Relaxed surfaces of TiHfSi4O12 (C2)

Miller indices refer to the conventional cell with roughly a = 9.7 Å, b = 8.9 Å, c = 5.3 Å, beta = 110.0°. A slab's termination, or an adsorbate's site, needn't be the most stable one. Unless it was free, the lattice is the bulk crystal's, which may come from another functional.

A (100) slab (3 Hf, 36 O, 12 Si and 3 Ti atoms), relaxed in r2SCAN:
54
Lattice="5.3463 0 0 0 8.9295 0 0 0 30.7907" pbc="T T F"
O 4.092 4.708 7.539
O 1.418 4.98 7.611
Si 0.097 4.39 8.371
Si 2.787 5.024 8.461
O 0.361 2.911 8.964
O 3.045 6.321 9.432
O 2.788 3.931 9.704
O 0.027 5.171 9.852
Hf 1.073 3.45 10.779
Ti 3.75 5.444 10.897
O 4.655 3.763 11.92
O 2.055 4.998 11.921
O 0.391 8.77 12.047
O 1.66 2.103 12.055
O 3.057 8.863 12.117
O 4.323 6.595 12.164
Si 1.688 0.615 12.627
Si 4.392 8.134 12.655
Si 4.65 3.641 13.561
Si 1.992 5.105 13.564
O 3.311 4.34 14.114
O 0.647 4.376 14.075
O 2.003 6.623 14.071
O 4.698 2.12 14.152
O 1.611 0.543 14.279
O 4.395 8.307 14.288
Ti 0 0.961 15.395
Hf 2.673 7.901 15.395
O 3.735 0.543 16.512
O 0.951 8.307 16.503
O 0.648 2.12 16.639
O 2.036 4.34 16.677
O 4.699 4.376 16.716
O 3.343 6.623 16.72
Si 0.696 3.641 17.23
Si 3.354 5.105 17.227
Si 0.954 8.134 18.136
Si 3.658 0.615 18.164
O 1.023 6.595 18.626
O 3.686 2.103 18.735
O 4.955 8.77 18.743
O 2.289 8.863 18.673
O 0.691 3.763 18.871
O 3.291 4.998 18.87
Ti 1.596 5.444 19.894
Hf 4.274 3.45 20.012
O 5.32 5.171 20.939
O 2.558 3.931 21.087
O 2.301 6.321 21.359
O 4.986 2.911 21.826
Si 2.559 5.024 22.329
Si 5.25 4.39 22.42
O 3.929 4.98 23.18
O 1.254 4.708 23.251

A (110) slab (2 Hf, 24 O, 8 Si and 2 Ti atoms), relaxed in r2SCAN with the first 17 atoms held:
36
Lattice="5.3463 0 0 1.6414 6.4024 0 0 0 27.137" pbc="T T F"
O 4.71 0.652 11.142
Si 3.335 4.954 11.164
O 2.027 4.011 11.31
O 4.688 4.088 11.318
Si 6.035 3.919 12.197
O 3.259 6.063 12.392
Ti 5.346 0.726 12.848
O 0.637 2.433 12.875
O 6.044 5.192 13.237
O 3.729 1.21 13.9
O 3.665 3.884 14.234
Hf 4.315 5.734 14.281
O 0.944 0.39 14.794
Si 3.653 2.469 14.975
O 2.3 2.338 15.845
O 4.961 2.349 15.921
Si 0.953 1.465 16.039
O 1.721 0.803 7.343
O 2.096 3.569 7.611
Hf 2.51 5.507 8.012
Si 1.863 2.115 8.324
O 6.212 6.274 8.607
O 5.815 2.135 9.205
O 3.138 1.934 9.34
Si 4.541 1.184 9.596
O 3.385 5.587 9.696
O 4.947 5.631 16.129
O 0.959 0.821 17.516
Si 5.079 5.123 17.66
O 1.157 4.418 17.907
O 3.846 4.121 18.034
O 3.327 0.061 18.627
Si 2.443 4.175 18.886
Ti 1.784 0.802 19.109
O 2.166 2.661 19.515
O 2.629 5.593 19.755
